Relaxed crystal structures

TlSe (R-3m), relaxed in rev-vdW-DF2:
{"group": "R-3m", "cell": {"a": 4.22, "c": 24.864}, "sites": [["Tl", "6c", 0, 0, 0.0583], ["Se", "6c", 0, 0, 0.2227]]}

BiSe (C2/m), relaxed in rev-vdW-DF2:
{"group": "C2/m", "cell": {"a": 8.633, "b": 4.143, "c": 7.395, "beta": 109.26}, "sites": [["Bi", "4i", 0.8516, 0, 0.1748], ["Se", "4i", 0.6016, 0, 0.3311]]}

BiSe (I4/mmm), relaxed in rev-vdW-DF2:
{"group": "I4/mmm", "cell": {"a": 4.101, "c": 14.432}, "sites": [["Bi", "4e", 0, 0, 0.1095], ["Se", "4e", 0, 0, 0.3533]]}

SnSe (R-3m), relaxed in rev-vdW-DF2:
{"group": "R-3m", "cell": {"a": 4.09, "c": 24.002}, "sites": [["Sn", "6c", 0, 0, 0.3826], ["Se", "6c", 0, 0, 0.1089]]}

HgSe (P-3m1), relaxed in rev-vdW-DF2:
{"group": "P-3m1", "cell": {"a": 4.478, "c": 6.746}, "sites": [["Hg", "2d", "1/3", "2/3", 0.8061], ["Se", "2d", "1/3", "2/3", 0.2774]]}

TaSe (R-3m), relaxed in rev-vdW-DF2:
{"group": "R-3m", "cell": {"a": 3.316, "c": 26.302}, "sites": [["Ta", "6c", 0, 0, 0.3742], ["Se", "6c", 0, 0, 0.1074]]}

PbSe (R-3m), relaxed in rev-vdW-DF2:
{"group": "R-3m", "cell": {"a": 4.182, "c": 25.148}, "sites": [["Pb", "6c", 0, 0, 0.3893], ["Se", "6c", 0, 0, 0.1149]]}

SbSe (R-3m), relaxed in rev-vdW-DF2:
{"group": "R-3m", "cell": {"a": 4.111, "c": 69.453}, "sites": [["Sb", "6c", 0, 0, 0.1239], ["Sb", "6c", 0, 0, 0.2628], ["Sb", "6c", 0, 0, 0.3451], ["Se", "6c", 0, 0, 0.048], ["Se", "6c", 0, 0, 0.1874], ["Se", "6c", 0, 0, 0.4303]]}
